Relaxed surfaces of SrSb2 (P21/m)

Miller indices refer to the conventional cell with roughly a = 4.9 Å, b = 4.3 Å, c = 9.2 Å, beta = 101.7°. A slab's termination, or an adsorbate's site, needn't be the most stable one. Unless it was free, the lattice is the bulk crystal's, which may come from another functional.

A (10-2) slab (8 Sb and 4 Sr atoms), relaxed in RPBE with the first 6 atoms held:
12
Lattice="4.3829 0 0 0 12.4261 0 0 0 20.8446" pbc="T T F"
Sb 3.287 0.298 9.136
Sr 3.287 8.644 9.205
Sb 3.287 5.175 9.399
Sb 1.096 2.806 11.446
Sr 1.096 11.762 11.64
Sb 1.096 7.682 11.709
Sb 1.096 6.05 7.627
Sb 1.096 11.272 7.801
Sr 1.096 2.68 8.08
Sr 3.287 5.301 12.764
Sb 3.287 9.134 13.044
Sb 3.287 1.93 13.217

A (10-2) slab (8 Sb and 4 Sr atoms), relaxed in RPBE with the first 6 atoms held:
12
Lattice="4.3829 0 0 0 12.4261 0 0 0 20.8446" pbc="T T F"
Sb 1.096 6.05 6.377
Sb 1.096 11.272 6.551
Sr 1.096 2.68 6.83
Sb 3.287 0.298 7.886
Sr 3.287 8.644 7.955
Sb 3.287 5.175 8.149
Sb 1.096 2.796 10.286
Sb 1.096 7.664 10.373
Sr 1.096 11.75 10.426
Sr 3.287 5.322 11.517
Sb 3.287 9.068 11.765
Sb 3.287 1.928 12.051

A (10-2) slab with H added as an adsorbate (1 H, 16 Sb and 8 Sr atoms), relaxed in RPBE with the first 12 atoms held:
25
Lattice="8.7657 0 0 0 12.4261 0 0 0 20.8446" pbc="T T F"
Sb 1.096 6.05 6.377
Sb 5.479 6.05 6.377
Sb 1.096 11.272 6.551
Sb 5.479 11.272 6.551
Sr 1.096 2.68 6.83
Sr 5.479 2.68 6.83
Sb 3.287 0.298 7.886
Sb 7.67 0.298 7.886
Sr 3.287 8.644 7.955
Sr 7.67 8.644 7.955
Sb 3.287 5.175 8.149
Sb 7.67 5.175 8.149
Sb 1.101 2.934 10.213
Sb 5.48 3.009 10.24
Sb 1.083 7.956 10.421
Sr 1.176 11.806 10.483
Sr 5.56 11.958 10.538
Sb 5.415 8.133 10.551
Sr 3.255 5.567 11.447
Sr 7.656 5.608 11.434
Sb 7.755 9.219 11.927
Sb 3.282 2.195 12.013
Sb 7.684 2.2 12.015
Sb 3.618 9.707 12.199
H 5.07 10.694 12.714

A (10-2) slab with H added as an adsorbate (1 H, 16 Sb and 8 Sr atoms), relaxed in RPBE with the first 12 atoms held:
25
Lattice="8.7657 0 0 0 12.4261 0 0 0 20.8446" pbc="T T F"
Sb 1.096 6.05 6.377
Sb 5.479 6.05 6.377
Sb 1.096 11.272 6.551
Sb 5.479 11.272 6.551
Sr 1.096 2.68 6.83
Sr 5.479 2.68 6.83
Sb 3.287 0.298 7.886
Sb 7.67 0.298 7.886
Sr 3.287 8.644 7.955
Sr 7.67 8.644 7.955
Sb 3.287 5.175 8.149
Sb 7.67 5.175 8.149
Sb 5.47 2.874 10.193
Sb 1.101 2.627 10.273
Sb 5.434 7.545 10.319
Sb 1.098 7.553 10.349
Sr 1.04 11.623 10.477
Sr 5.387 11.817 10.462
Sr 3.259 5.067 11.504
Sr 7.632 5.264 11.485
Sb 3.282 8.949 11.74
Sb 7.627 8.959 11.697
Sb 7.581 1.935 11.924
Sb 2.925 1.485 12.244
H 1.471 0.625 12.916

A (10-2) slab with H added as an adsorbate (1 H, 16 Sb and 8 Sr atoms), relaxed in RPBE with the first 12 atoms held:
25
Lattice="8.7657 0 0 0 12.4261 0 0 0 20.8446" pbc="T T F"
Sb 1.096 6.05 6.377
Sb 5.479 6.05 6.377
Sb 1.096 11.272 6.551
Sb 5.479 11.272 6.551
Sr 1.096 2.68 6.83
Sr 5.479 2.68 6.83
Sb 3.287 0.298 7.886
Sb 7.67 0.298 7.886
Sr 3.287 8.644 7.955
Sr 7.67 8.644 7.955
Sb 3.287 5.175 8.149
Sb 7.67 5.175 8.149
Sb 1.096 2.609 10.205
Sb 5.478 2.719 10.244
Sb 5.479 7.56 10.345
Sb 1.096 7.752 10.278
Sr 1.096 11.602 10.346
Sr 5.478 11.66 10.371
Sr 3.068 5.245 11.702
Sr 7.89 5.246 11.701
Sb 3.314 9.041 11.683
Sb 7.643 9.04 11.683
Sb 3.295 1.788 11.952
Sb 7.663 1.788 11.951
H 1.095 5.298 12.88

A (10-2) slab with OH added as an adsorbate (1 H, 1 O, 16 Sb and 8 Sr atoms), relaxed in RPBE with the first 12 atoms held:
26
Lattice="8.7657 0 0 0 12.4261 0 0 0 20.8446" pbc="T T F"
Sb 1.096 6.05 6.377
Sb 5.479 6.05 6.377
Sb 1.096 11.272 6.551
Sb 5.479 11.272 6.551
Sr 1.096 2.68 6.83
Sr 5.479 2.68 6.83
Sb 3.287 0.298 7.886
Sb 7.67 0.298 7.886
Sr 3.287 8.644 7.955
Sr 7.67 8.644 7.955
Sb 3.287 5.175 8.149
Sb 7.67 5.175 8.149
Sb 5.478 2.598 10.194
Sb 1.095 2.736 10.254
Sb 5.478 7.741 10.277
Sr 5.479 11.595 10.34
Sb 1.095 7.566 10.358
Sr 1.096 11.663 10.365
Sr 3.534 5.25 11.748
Sb 3.265 9.059 11.674
Sb 7.692 9.058 11.676
Sr 7.417 5.25 11.751
Sb 3.28 1.778 11.945
Sb 7.676 1.778 11.945
O 5.474 5.192 13.128
H 5.473 4.515 13.822

A (10-2) slab (16 Sb and 8 Sr atoms), relaxed in RPBE with the first 12 atoms held:
24
Lattice="8.7657 0 0 0 12.4261 0 0 0 20.8446" pbc="T T F"
Sb 1.096 6.05 6.377
Sb 5.479 6.05 6.377
Sb 1.096 11.272 6.551
Sb 5.479 11.272 6.551
Sr 1.096 2.68 6.83
Sr 5.479 2.68 6.83
Sb 3.287 0.298 7.886
Sb 7.67 0.298 7.886
Sr 3.287 8.644 7.955
Sr 7.67 8.644 7.955
Sb 3.287 5.175 8.149
Sb 7.67 5.175 8.149
Sb 1.096 2.766 10.249
Sb 5.478 2.761 10.25
Sb 1.096 7.583 10.321
Sb 5.479 7.581 10.321
Sr 1.096 11.708 10.396
Sr 5.478 11.703 10.395
Sr 3.287 5.293 11.514
Sr 7.67 5.293 11.513
Sb 3.288 8.999 11.696
Sb 7.669 8.999 11.696
Sb 3.285 1.895 12.002
Sb 7.672 1.895 12.001
